Relaxed structures from a DFT study of interstitial C at the 1/2⟨111⟩ screw dislocation in W (Im-3m)

They can include metastable forms and reference structures, such as a clean host or a free molecule. Learned potentials proposed many of the starting structures, and made any amorphous part.

The defect in the dipole's cell (CW693), relaxed in PBEsol with the first 501 atoms held:
694
Lattice="27.0911 -24.573 1.3645 27.0911 24.573 -1.3645 0 0 8.1959" pbc="T T T"
W 27.739 21.22 -1.048
W 14.846 12.286 -0.56
W 18.725 10.058 -0.394
W 18.725 14.513 -0.394
W 34.188 14.516 -0.444
W 18.73 5.598 -0.292
W 22.596 7.825 -0.271
W 26.46 10.053 -0.285
W 22.595 12.285 -0.315
W 30.324 12.285 -0.341
W 26.46 14.517 -0.285
W 22.596 16.746 -0.27
W 30.321 16.75 -0.297
W 26.457 5.587 -0.202
W 26.457 18.983 -0.201
W 30.312 21.222 -0.164
W 18.73 1.13 -0.056
W 9.648 3.382 -0.082
W 22.593 3.359 -0.137
W 26.447 1.117 -0.048
W 26.448 23.455 -0.047
W 9.663 7.834 0.073
W 18.719 -3.354 0.215
W 14.889 -1.138 0.218
W 13.558 5.616 0.33
W 13.552 10.061 0.293
W 4.501 -1.111 0.377
W 50.966 -1.122 0.412
W 36.767 14.515 0.355
W 14.84 -5.6 0.491
W 8.349 1.134 0.536
W 17.436 7.83 0.506
W 17.432 12.285 0.46
W 32.9 12.285 0.502
W 32.897 16.749 0.546
W 38.052 -10.062 0.614
W 4.494 3.365 0.618
W 21.306 10.056 0.584
W 29.036 10.053 0.603
W 25.172 12.285 0.616
W 21.306 14.514 0.584
W 29.035 14.518 0.603
W 13.577 1.143 0.677
W 17.444 3.369 0.681
W 21.307 5.595 0.679
W 25.172 7.822 0.658
W 25.172 16.748 0.659
W 21.307 18.976 0.68
W 29.031 18.985 0.689
W 10.966 -7.831 0.756
W 41.941 -7.835 0.835
W 10.956 -3.378 0.835
W 25.167 3.355 0.781
W 25.166 21.217 0.783
W 21.302 1.125 0.865
W 8.365 5.604 0.854
W 7.092 -5.594 1.009
W 29.011 -3.359 1.044
W 17.446 -1.116 1.026
W 25.157 -1.118 0.955
W 25.147 -18.984 1.107
W 25.147 -5.588 1.108
W 45.821 -5.601 1.074
W 21.292 -3.351 1.072
W 12.257 3.415 1.137
W 12.257 7.837 1.137
W 32.874 -18.973 1.198
W 29.008 -16.746 1.177
W 25.144 -14.517 1.191
W 21.28 -12.286 1.248
W 29.009 -12.286 1.222
W 25.144 -10.054 1.192
W 21.283 -7.821 1.204
W 29.009 -7.825 1.177
W 32.874 -5.599 1.199
W 49.684 -3.36 1.23
W 7.067 -1.116 1.246
W 32.879 -14.514 1.3
W 32.879 -10.059 1.301
W 17.422 -5.593 1.263
W 16.141 10.059 1.327
W 16.141 14.512 1.328
W 17.416 -10.056 1.35
W 36.754 -7.834 1.438
W 13.556 -3.378 1.437
W 3.211 1.126 1.408
W 16.149 5.603 1.419
W 35.476 16.746 1.351
W 36.758 -12.287 1.467
W 13.547 -7.831 1.515
W 20.017 7.828 1.501
W 23.884 10.054 1.53
W 20.015 12.285 1.454
W 27.748 12.285 1.518
W 23.884 14.516 1.531
W 31.611 14.518 1.461
W 20.017 16.743 1.502
W 10.935 1.141 1.594
W 7.069 3.37 1.591
W 23.882 5.591 1.617
W 27.747 7.82 1.56
W 27.747 16.75 1.561
W 23.882 18.98 1.618
W 31.605 18.983 1.552
W 40.643 -10.062 1.658
W 16.163 1.133 1.737
W 20.019 3.365 1.655
W 27.739 3.351 1.683
W 27.739 21.22 1.684
W 9.673 -5.6 1.781
W 23.876 1.121 1.778
W 27.728 -23.452 1.859
W 44.527 -7.831 1.871
W 20.012 -1.111 1.896
W 27.729 -1.121 1.861
W 10.956 5.617 1.943
W 23.865 -21.221 1.955
W 27.721 -18.98 2.021
W 27.722 -5.591 2.021
W 23.865 -3.352 1.955
W 23.857 -16.751 2.078
W 31.587 -16.744 2.137
W 27.72 -14.516 2.108
W 23.856 -12.286 2.12
W 27.72 -10.055 2.108
W 23.857 -7.821 2.079
W 31.587 -7.828 2.138
W 19.999 -5.588 2.088
W 5.793 -3.355 2.058
W 16.145 -3.365 2.138
W 9.624 -1.138 2.056
W 31.589 -12.286 2.185
W 19.993 -10.054 2.177
W 1.929 -1.114 2.218
W 14.85 7.834 2.201
W 14.846 12.286 2.172
W 35.463 -14.513 2.311
W 35.463 -10.06 2.311
W 16.128 -7.826 2.288
W 5.783 1.13 2.329
W 52.247 1.117 2.321
W 18.725 10.058 2.338
W 18.725 14.513 2.338
W 34.188 14.516 2.288
W 14.865 3.382 2.354
W 18.73 5.598 2.44
W 26.46 10.053 2.447
W 22.595 12.285 2.417
W 30.324 12.285 2.391
W 26.46 14.517 2.447
W 30.321 16.75 2.435
W 39.348 -12.287 2.501
W 12.256 -10.059 2.502
W 39.347 -7.838 2.502
W 12.257 -5.603 2.502
W 12.258 -1.144 2.499
W 26.457 5.587 2.53
W 22.596 7.825 2.461
W 22.596 16.746 2.462
W 26.457 18.983 2.531
W 9.648 3.382 2.65
W 22.593 3.359 2.595
W 30.312 21.222 2.568
W 18.73 1.13 2.676
W 26.447 1.117 2.684
W 26.448 23.455 2.685
W 22.584 -1.114 2.787
W 9.663 7.834 2.805
W 26.437 -21.217 2.856
W 8.368 -3.366 2.867
W 18.719 -3.354 2.947
W 26.438 -3.355 2.857
W 30.297 -18.976 2.959
W 26.432 -16.749 2.979
W 22.568 -14.518 3.035
W 26.432 -12.285 3.023
W 22.568 -10.053 3.035
W 26.432 -7.823 2.98
W 22.573 -5.587 2.95
W 30.297 -5.596 2.959
W 14.889 -1.138 2.95
W 13.552 10.061 3.025
W 34.168 -16.743 3.132
W 30.298 -14.515 3.054
W 18.704 -12.286 3.137
W 30.298 -10.057 3.055
W 18.707 -7.823 3.093
W 34.168 -7.831 3.133
W 4.501 -1.111 3.109
W 50.966 -1.122 3.144
W 13.558 5.616 3.062
W 36.767 14.515 3.087
W 34.172 -12.286 3.178
W 14.84 -5.6 3.223
W 17.436 7.83 3.238
W 17.432 12.285 3.192
W 32.9 12.285 3.234
W 38.052 -14.512 3.345
W 14.837 -10.058 3.283
W 38.052 -10.062 3.346
W 8.349 1.134 3.268
W 21.306 10.056 3.316
W 29.036 10.053 3.335
W 25.172 12.285 3.348
W 21.306 14.514 3.316
W 29.035 14.518 3.335
W 32.897 16.749 3.278
W 13.577 1.143 3.409
W 4.494 3.365 3.35
W 17.444 3.369 3.413
W 21.307 5.595 3.411
W 25.172 7.822 3.39
W 25.172 16.748 3.391
W 21.307 18.976 3.412
W 29.031 18.985 3.421
W 10.966 -7.831 3.488
W 25.167 3.355 3.513
W 25.166 21.217 3.515
W 41.941 -7.835 3.567
W 10.956 -3.378 3.567
W 21.302 1.125 3.597
W 8.365 5.604 3.586
W 7.092 -5.594 3.741
W 25.157 -1.118 3.687
W 29.011 -21.213 3.774
W 25.147 -18.984 3.839
W 25.147 -5.588 3.84
W 45.821 -5.601 3.806
W 21.292 -3.351 3.804
W 29.011 -3.359 3.776
W 17.446 -1.116 3.758
W 32.874 -18.973 3.93
W 29.008 -16.746 3.909
W 25.144 -14.517 3.923
W 25.144 -10.054 3.924
W 21.283 -7.821 3.936
W 29.009 -7.825 3.909
W 32.874 -5.599 3.931
W 12.257 3.415 3.869
W 12.257 7.837 3.869
W 32.879 -14.514 4.032
W 21.28 -12.286 3.98
W 29.009 -12.286 3.954
W 32.879 -10.059 4.033
W 17.422 -5.593 3.995
W 49.684 -3.36 3.962
W 7.067 -1.116 3.978
W 17.416 -10.056 4.082
W 3.211 1.126 4.14
W 16.141 10.059 4.059
W 16.141 14.512 4.06
W 35.476 16.746 4.083
W 36.758 -12.287 4.199
W 13.547 -7.831 4.247
W 36.754 -7.834 4.17
W 13.556 -3.378 4.169
W 16.149 5.603 4.151
W 20.017 7.828 4.233
W 20.015 12.285 4.186
W 31.611 14.518 4.193
W 20.017 16.743 4.234
W 10.935 1.141 4.326
W 7.069 3.37 4.323
W 23.882 5.591 4.349
W 27.747 7.82 4.292
W 23.884 10.054 4.262
W 27.748 12.285 4.25
W 23.884 14.516 4.263
W 27.747 16.75 4.293
W 31.605 18.983 4.283
W 40.643 -10.062 4.39
W 20.019 3.365 4.387
W 27.739 3.351 4.415
W 23.882 18.98 4.35
W 27.739 21.22 4.416
W 9.673 -5.6 4.513
W 16.163 1.133 4.469
W 23.876 1.121 4.51
W 27.728 -23.452 4.591
W 44.527 -7.831 4.603
W 20.012 -1.111 4.628
W 27.729 -1.121 4.593
W 23.865 -21.221 4.687
W 23.865 -3.352 4.687
W 10.956 5.617 4.675
W 27.721 -18.98 4.753
W 23.857 -16.751 4.81
W 27.72 -14.516 4.84
W 27.72 -10.055 4.84
W 23.857 -7.821 4.811
W 19.999 -5.588 4.82
W 27.722 -5.591 4.753
W 5.793 -3.355 4.79
W 9.624 -1.138 4.788
W 31.587 -16.744 4.869
W 23.856 -12.286 4.852
W 31.589 -12.286 4.917
W 19.993 -10.054 4.909
W 31.587 -7.828 4.87
W 16.145 -3.365 4.87
W 14.85 7.834 4.933
W 14.846 12.286 4.904
W 35.463 -14.513 5.043
W 35.463 -10.06 5.043
W 16.128 -7.827 5.02
W 1.929 -1.114 4.95
W 34.188 14.516 5.02
W 5.783 1.13 5.061
W 52.247 1.117 5.053
W 14.865 3.382 5.086
W 18.725 10.058 5.07
W 22.595 12.285 5.149
W 30.324 12.285 5.123
W 18.725 14.513 5.07
W 39.348 -12.287 5.233
W 12.256 -10.059 5.234
W 39.347 -7.838 5.234
W 12.257 -5.603 5.234
W 12.258 -1.144 5.231
W 18.73 5.598 5.172
W 22.596 7.825 5.193
W 26.46 10.053 5.179
W 26.46 14.517 5.179
W 22.596 16.746 5.194
W 30.321 16.75 5.167
W 22.593 3.359 5.327
W 26.457 5.587 5.262
W 26.457 18.983 5.263
W 30.312 21.222 5.3
W 18.73 1.13 5.408
W 26.447 1.117 5.416
W 9.648 3.382 5.382
W 26.448 23.455 5.417
W 22.584 -1.114 5.519
W 9.663 7.834 5.537
W 26.437 -21.217 5.588
W 8.368 -3.366 5.599
W 26.438 -3.355 5.589
W 30.297 -18.976 5.691
W 26.432 -16.749 5.711
W 26.432 -7.823 5.712
W 22.573 -5.587 5.682
W 30.297 -5.596 5.691
W 18.719 -3.354 5.679
W 14.889 -1.138 5.682
W 22.568 -14.518 5.767
W 30.298 -14.515 5.786
W 26.432 -12.285 5.755
W 22.568 -10.053 5.767
W 30.298 -10.057 5.786
W 18.707 -7.823 5.825
W 4.501 -1.111 5.841
W 13.558 5.616 5.794
W 13.552 10.061 5.757
W 36.767 14.515 5.819
W 34.168 -16.743 5.864
W 18.704 -12.286 5.869
W 34.172 -12.286 5.91
W 34.168 -7.831 5.865
W 50.966 -1.122 5.876
W 17.432 12.285 5.924
W 14.837 -10.058 6.015
W 14.84 -5.6 5.955
W 8.349 1.134 6
W 17.436 7.83 5.97
W 21.306 10.056 6.048
W 32.9 12.285 5.966
W 21.306 14.514 6.048
W 32.897 16.749 6.01
W 38.052 -14.512 6.077
W 38.052 -10.062 6.078
W 13.577 1.143 6.141
W 4.494 3.365 6.082
W 17.444 3.369 6.145
W 21.307 5.595 6.143
W 25.172 7.822 6.122
W 29.036 10.053 6.067
W 25.172 12.285 6.08
W 29.035 14.518 6.067
W 25.172 16.748 6.123
W 21.307 18.976 6.144
W 10.966 -7.831 6.22
W 25.167 3.355 6.245
W 29.031 18.985 6.153
W 25.166 21.217 6.247
W 41.941 -7.835 6.299
W 10.956 -3.378 6.299
W 21.302 1.125 6.329
W 8.365 5.604 6.318
W 25.157 -1.118 6.419
W 29.011 -21.213 6.506
W 7.092 -5.594 6.473
W 45.821 -5.601 6.538
W 21.292 -3.351 6.536
W 29.011 -3.359 6.508
W 17.446 -1.116 6.49
W 25.147 -18.984 6.571
W 29.008 -16.746 6.641
W 29.009 -7.825 6.641
W 25.147 -5.588 6.572
W 12.257 3.415 6.601
W 12.257 7.837 6.601
W 32.874 -18.973 6.662
W 25.144 -14.517 6.655
W 21.28 -12.286 6.712
W 29.009 -12.286 6.686
W 25.144 -10.054 6.655
W 21.283 -7.821 6.668
W 17.422 -5.593 6.727
W 32.874 -5.599 6.663
W 49.684 -3.36 6.693
W 7.067 -1.116 6.71
W 32.879 -14.514 6.764
W 17.416 -10.056 6.814
W 32.879 -10.059 6.765
W 16.141 10.059 6.791
W 16.141 14.512 6.792
W 35.476 16.746 6.815
W 36.758 -12.287 6.931
W 36.754 -7.834 6.902
W 13.556 -3.378 6.901
W 3.211 1.126 6.872
W 16.149 5.603 6.883
W 20.015 12.285 6.918
W 31.611 14.518 6.926
W 13.547 -7.831 6.979
W 20.017 7.828 6.965
W 27.747 7.82 7.024
W 23.884 10.054 6.994
W 27.748 12.285 6.982
W 23.884 14.516 6.995
W 20.017 16.743 6.966
W 27.747 16.75 7.025
W 31.605 18.983 7.016
W 40.643 -10.062 7.122
W 10.935 1.141 7.058
W 7.069 3.37 7.055
W 20.019 3.365 7.119
W 27.739 3.351 7.147
W 23.882 5.591 7.081
W 23.882 18.98 7.082
W 9.673 -5.6 7.245
W 16.163 1.133 7.201
W 23.876 1.121 7.242
W 27.728 -23.452 7.323
W 44.527 -7.831 7.335
W 27.729 -1.121 7.325
W 23.865 -21.221 7.419
W 23.865 -3.352 7.419
W 20.012 -1.111 7.36
W 10.956 5.617 7.407
W 27.721 -18.98 7.485
W 23.857 -16.751 7.542
W 23.857 -7.821 7.543
W 27.722 -5.591 7.485
W 5.793 -3.355 7.522
W 9.624 -1.138 7.52
W 31.587 -16.744 7.601
W 27.72 -14.516 7.572
W 23.856 -12.286 7.584
W 31.589 -12.286 7.649
W 19.993 -10.054 7.641
W 27.72 -10.055 7.572
W 31.587 -7.828 7.602
W 19.999 -5.588 7.552
W 16.145 -3.365 7.602
W 1.929 -1.114 7.682
W 14.85 7.834 7.665
W 35.463 -14.513 7.775
W 35.463 -10.06 7.775
W 16.128 -7.827 7.752
W 5.783 1.13 7.793
W 52.247 1.117 7.785
W 14.865 3.382 7.819
W 39.348 -12.287 7.966
W 12.256 -10.059 7.966
W 39.347 -7.838 7.966
W 12.257 -5.603 7.966
W 12.258 -1.144 7.963
W 26.437 -21.217 8.32
W 8.368 -3.366 8.331
W 26.438 -3.355 8.321
W 22.584 -1.114 8.251
W 30.297 -18.976 8.423
W 26.432 -16.749 8.443
W 26.432 -7.823 8.444
W 22.573 -5.587 8.414
W 30.297 -5.596 8.423
W 22.568 -14.518 8.499
W 30.298 -14.515 8.518
W 26.432 -12.285 8.487
W 22.568 -10.053 8.499
W 30.298 -10.057 8.519
W 34.168 -16.743 8.596
W 18.704 -12.286 8.601
W 34.172 -12.286 8.642
W 18.707 -7.823 8.557
W 34.168 -7.831 8.597
W 14.837 -10.058 8.748
W 38.052 -14.512 8.809
W 29.011 -21.213 9.238
W 38.058 12.282 -0.62
W 34.188 10.056 -0.433
W 30.317 7.823 -0.289
W 30.298 3.35 -0.149
W 44.535 5.594 -0.136
W 40.695 3.367 -0.016
W 40.634 7.806 0.134
W 34.16 -3.372 0.238
W 47.112 -3.369 0.283
W 38.023 -1.128 0.258
W 43.264 -1.136 0.337
W 36.767 10.053 0.367
W 47.119 1.105 0.508
W 36.72 5.609 0.481
W 38.049 -5.61 0.578
W 32.889 7.828 0.565
W 32.858 3.35 0.727
W 43.283 3.359 0.71
W 29.025 5.588 0.695
W 47.103 5.592 0.704
W 36.656 1.1 0.805
W 29.013 1.111 0.86
W 43.222 7.823 0.897
W 41.954 -3.374 0.976
W 32.863 -1.139 0.987
W 39.327 5.582 1.147
W 39.347 10.05 1.137
W 21.288 -16.748 1.196
W 39.329 1.134 1.167
W 17.415 -14.516 1.341
W 36.741 -3.378 1.297
W 45.833 -1.139 1.287
W 35.48 12.284 1.321
W 49.682 1.111 1.414
W 35.467 7.829 1.38
W 13.546 -12.29 1.527
W 42.002 1.126 1.486
W 45.84 3.35 1.546
W 31.61 10.056 1.468
W 35.397 3.353 1.589
W 31.592 5.59 1.572
W 40.647 -5.612 1.695
W 31.577 1.105 1.768
W 41.949 5.59 1.801
W 35.429 -1.144 1.942
W 41.925 10.049 1.908
W 31.583 -3.369 1.991
W 44.535 -3.372 2.036
W 40.678 -1.129 2.024
W 38.056 7.82 2.143
W 38.058 12.283 2.113
W 19.994 -14.517 2.172
W 35.458 -5.602 2.225
W 48.399 -1.131 2.221
W 16.125 -12.288 2.318
W 44.567 1.102 2.34
W 38 3.366 2.337
W 34.187 10.056 2.301
W 48.394 3.35 2.425
W 34.162 5.594 2.416
W 30.317 7.823 2.443
W 39.348 -3.401 2.502
W 30.301 3.35 2.582
W 44.533 5.595 2.593
W 34.13 1.102 2.665
W 40.696 3.365 2.673
W 43.237 -5.603 2.781
W 30.297 -1.13 2.785
W 22.579 -18.984 2.944
W 40.639 7.82 2.867
W 34.161 -3.371 2.972
W 47.112 -3.37 3.015
W 38.02 -1.132 2.991
W 18.713 -16.746 3.076
W 43.268 -1.145 3.065
W 36.77 10.049 3.1
W 47.119 1.105 3.239
W 36.746 5.59 3.209
W 38.048 -5.611 3.31
W 32.891 7.826 3.297
W 43.297 3.352 3.417
W 29.025 5.587 3.427
W 47.103 5.591 3.435
W 36.694 1.127 3.516
W 32.856 3.349 3.461
W 29.013 1.111 3.593
W 43.228 7.829 3.628
W 41.954 -3.378 3.71
W 32.863 -1.139 3.719
W 21.287 -16.748 3.928
W 39.357 1.132 3.875
W 39.367 5.582 3.866
W 39.348 10.05 3.871
W 36.742 -3.374 4.032
W 45.833 -1.14 4.019
W 17.417 -14.516 4.072
W 49.682 1.111 4.146
W 35.473 7.823 4.111
W 35.479 12.284 4.054
W 42.04 1.099 4.196
W 31.61 10.055 4.2
W 13.546 -12.29 4.259
W 35.412 3.359 4.297
W 45.837 3.35 4.279
W 31.592 5.591 4.303
W 40.646 -5.61 4.428
W 31.576 1.104 4.498
W 41.974 5.608 4.529
W 41.928 10.053 4.641
W 31.584 -3.369 4.723
W 35.433 -1.135 4.67
W 44.535 -3.373 4.769
W 40.675 -1.124 4.758
W 38.059 12.282 4.845
W 19.994 -14.516 4.904
W 38.062 7.806 4.876
W 35.458 -5.602 4.957
W 48.399 -1.131 4.953
W 37.999 3.367 5.028
W 34.188 10.056 5.032
W 16.125 -12.288 5.05
W 44.571 1.104 5.074
W 34.16 5.593 5.144
W 39.345 -3.397 5.232
W 48.397 3.35 5.156
W 30.317 7.823 5.175
W 30.298 3.35 5.315
W 40.867 3.32 5.277
W 44.541 5.596 5.323
W 34.133 1.106 5.389
W 43.237 -5.603 5.514
W 30.296 -1.131 5.517
W 40.642 7.818 5.602
W 22.579 -18.984 5.676
W 34.16 -3.373 5.703
W 47.112 -3.37 5.747
W 38.026 -1.111 5.726
W 18.715 -16.744 5.808
W 43.269 -1.142 5.803
W 36.77 10.051 5.83
W 36.727 5.595 5.939
W 38.048 -5.609 6.043
W 47.12 1.105 5.973
W 32.891 7.826 6.028
W 32.85 3.351 6.187
W 43.306 3.358 6.176
W 29.025 5.588 6.159
W 47.106 5.592 6.169
W 29.013 1.111 6.324
W 36.674 1.126 6.25
W 41.952 -3.373 6.443
W 32.864 -1.138 6.45
W 43.226 7.828 6.364
W 39.344 1.203 6.617
C 39.347 3.364 6.605
W 39.347 5.537 6.604
W 39.348 10.048 6.603
W 21.287 -16.748 6.66
W 17.416 -14.516 6.805
W 36.744 -3.373 6.761
W 45.831 -1.138 6.752
W 35.469 7.828 6.84
W 35.479 12.284 6.785
W 42.022 1.125 6.948
W 49.682 1.111 6.878
W 31.61 10.055 6.932
W 13.546 -12.29 6.992
W 35.388 3.359 7.026
W 45.845 3.352 7.016
W 31.59 5.591 7.034
W 40.647 -5.61 7.158
W 31.575 1.105 7.229
W 41.968 5.595 7.266
W 35.428 -1.142 7.4
W 41.925 10.051 7.375
W 31.583 -3.369 7.455
W 44.536 -3.373 7.5
W 40.672 -1.107 7.486
W 19.994 -14.516 7.636
W 38.054 7.818 7.603
W 35.458 -5.602 7.688
W 48.4 -1.132 7.685
W 16.125 -12.288 7.782
W 44.563 1.106 7.813
W 37.824 3.325 7.931
W 48.397 3.35 7.888
W 34.154 5.595 7.881
W 39.35 -3.397 7.967
W 34.125 1.104 8.128
W 43.237 -5.603 8.245
W 30.296 -1.13 8.249
W 22.579 -18.984 8.408
W 18.713 -16.746 8.54

The defect in the perfect supercell (CW216), relaxed in PBEsol with the first 30 atoms held:
217
Lattice="20.6059 0 -0.9107 11.5908 20.0759 0 0 0 8.1959" pbc="T T T"
W 11.591 11.153 0
W 23.182 13.384 0
W 10.303 8.923 0.911
W 6.439 11.153 0.911
W 14.167 11.153 0.911
W 18.03 13.384 0.911
W 25.757 13.384 0.911
W 21.894 15.615 0.911
W 9.015 11.153 1.821
W 20.606 13.384 1.821
W 11.591 11.153 2.732
W 23.182 13.384 2.732
W 10.303 8.923 3.643
W 6.439 11.153 3.643
W 14.167 11.153 3.643
W 18.03 13.384 3.643
W 25.757 13.384 3.643
W 21.894 15.615 3.643
W 9.015 11.153 4.553
W 20.606 13.384 4.553
W 11.591 11.153 5.464
W 23.182 13.384 5.464
W 10.303 8.923 6.375
W 6.439 11.153 6.375
W 14.167 11.153 6.375
W 18.03 13.384 6.375
W 25.757 13.384 6.375
W 21.894 15.615 6.375
W 9.015 11.153 7.285
W 20.606 13.384 7.285
W 20.606 0.049 -0.909
W 3.938 2.231 -0.016
W 11.582 2.231 0.005
W 7.738 4.466 -0.008
W 15.426 4.471 0.023
W 11.588 6.697 0.003
W 19.315 6.692 0.006
W 7.729 8.925 -0.003
W 15.454 8.926 0.006
W 23.18 8.922 -0.006
W 19.319 11.153 0.001
W 7.728 13.384 0.002
W 15.453 13.384 -0.001
W 11.591 15.618 0
W 19.32 15.611 -0.003
W 27.044 15.611 0.007
W 15.462 17.837 -0.011
W 23.179 17.841 0.004
W 19.33 20.071 -0.008
W 27.017 20.067 0.024
W 19.027 2.23 0.215
W 21.872 2.232 0.846
W 6.466 2.23 0.901
W 14.143 2.231 0.929
W 2.601 4.464 0.877
W 10.303 4.466 0.911
W 6.444 6.697 0.901
W 14.158 6.701 0.922
W 21.891 6.68 0.898
W 18.03 8.925 0.917
W 21.893 11.153 0.909
W 10.303 13.384 0.912
W 14.165 15.615 0.905
W 10.301 17.845 0.919
W 18.035 17.84 0.902
W 25.75 17.837 0.922
W 14.194 20.073 0.879
W 21.894 20.072 0.912
W 17.984 4.504 0.955
W 29.575 20.034 0.956
W 9.022 2.231 1.816
W 5.166 4.467 1.804
W 12.869 4.466 1.832
W 20.587 4.463 1.831
W 9.017 6.696 1.818
W 16.732 6.707 1.841
W 5.152 8.925 1.815
W 12.877 8.926 1.825
W 20.605 8.921 1.82
W 16.744 11.154 1.823
W 24.469 11.154 1.819
W 12.879 13.384 1.82
W 9.015 15.613 1.828
W 16.743 15.611 1.815
W 24.468 15.611 1.825
W 20.608 17.841 1.818
W 28.323 17.83 1.842
W 12.875 17.858 1.81
W 16.759 20.07 1.805
W 24.46 20.072 1.833
W 32.179 20.074 1.832
W 16.671 2.231 1.888
W 3.879 2.231 2.7
W 11.586 2.231 2.738
W 7.734 4.466 2.723
W 3.866 6.695 2.715
W 11.588 6.696 2.736
W 19.317 6.694 2.744
W 7.728 8.925 2.728
W 15.453 8.927 2.74
W 23.18 8.922 2.724
W 19.319 11.153 2.733
W 7.728 13.382 2.735
W 15.454 13.383 2.73
W 11.59 15.617 2.732
W 19.319 15.612 2.728
W 27.043 15.61 2.74
W 15.457 17.842 2.716
W 23.18 17.842 2.736
W 19.326 20.071 2.724
W 19.3 2.232 2.804
W 15.436 4.47 2.757
W 27.028 20.067 2.758
W 2.586 0.002 3.602
W 6.461 2.231 3.621
W 2.585 4.461 3.602
W 10.303 4.464 3.643
W 6.445 6.699 3.631
W 21.895 6.694 3.63
W 21.893 11.153 3.641
W 10.304 13.384 3.644
W 14.165 15.616 3.634
W 18.036 17.838 3.632
W 21.894 20.073 3.643
W 18.02 0.001 3.685
W 14.144 2.231 3.665
W 18.019 4.46 3.685
W 14.16 6.699 3.654
W 18.031 8.921 3.652
W 10.301 17.843 3.656
W 25.752 17.838 3.655
W 1.305 2.23 4.483
W 9.019 2.231 4.548
W 5.169 4.47 4.528
W 20.624 4.464 4.544
W 5.153 8.927 4.546
W 16.744 15.61 4.546
W 12.879 17.844 4.543
W 20.609 17.841 4.55
W 16.76 20.067 4.529
W 16.726 2.231 4.586
W 12.87 4.466 4.563
W 9.017 6.696 4.55
W 16.739 6.695 4.57
W 12.878 8.925 4.557
W 20.606 8.921 4.554
W 16.743 11.155 4.556
W 24.468 11.155 4.551
W 12.878 13.384 4.553
W 9.017 15.615 4.562
W 24.468 15.612 4.557
W 28.33 17.842 4.572
W 24.462 20.071 4.563
W 3.934 2.231 5.398
W 3.873 6.707 5.444
W 15.464 17.831 5.445
W 0.018 -0.002 5.455
W 11.583 2.231 5.47
W 19.339 2.229 5.53
W 7.736 4.465 5.453
W 15.437 4.467 5.482
W 11.588 6.696 5.468
W 19.321 6.68 5.476
W 7.729 8.926 5.461
W 15.454 8.926 5.471
W 23.181 8.925 5.458
W 19.318 11.153 5.465
W 7.728 13.383 5.467
W 15.453 13.383 5.463
W 11.592 15.616 5.465
W 19.319 15.611 5.461
W 27.044 15.612 5.471
W 23.179 17.841 5.468
W 30.911 17.858 5.477
W 19.327 20.072 5.454
W 27.03 20.07 5.482
W 2.621 4.503 6.33
W 14.212 20.034 6.332
W 6.463 2.23 6.357
W 14.139 2.231 6.386
W 10.302 4.465 6.375
W 18.002 4.464 6.408
W 6.447 6.701 6.364
W 14.162 6.697 6.384
W 21.895 6.692 6.367
W 18.031 8.922 6.381
W 21.893 11.153 6.373
W 10.304 13.384 6.376
W 14.166 15.613 6.369
W 18.038 17.836 6.364
W 25.753 17.84 6.385
W 21.894 20.072 6.375
W 29.595 20.073 6.409
W 1.578 2.232 7.071
W 9.023 2.23 7.281
W 16.668 2.231 7.302
C 20.606 2.231 7.286
W 20.604 4.412 7.286
W 5.179 4.47 7.263
W 12.866 4.466 7.294
W 9.017 6.697 7.283
W 16.734 6.7 7.298
W 5.152 8.926 7.279
W 12.877 8.926 7.289
W 20.605 8.919 7.286
W 16.743 11.154 7.287
W 24.468 11.153 7.283
W 12.878 13.384 7.285
W 9.017 15.615 7.292
W 16.743 15.611 7.28
W 24.468 15.612 7.289
W 12.881 17.846 7.28
W 20.608 17.841 7.283
W 28.325 17.837 7.299
W 16.77 20.066 7.264
W 24.458 20.072 7.295
W 3.871 6.7 8.183
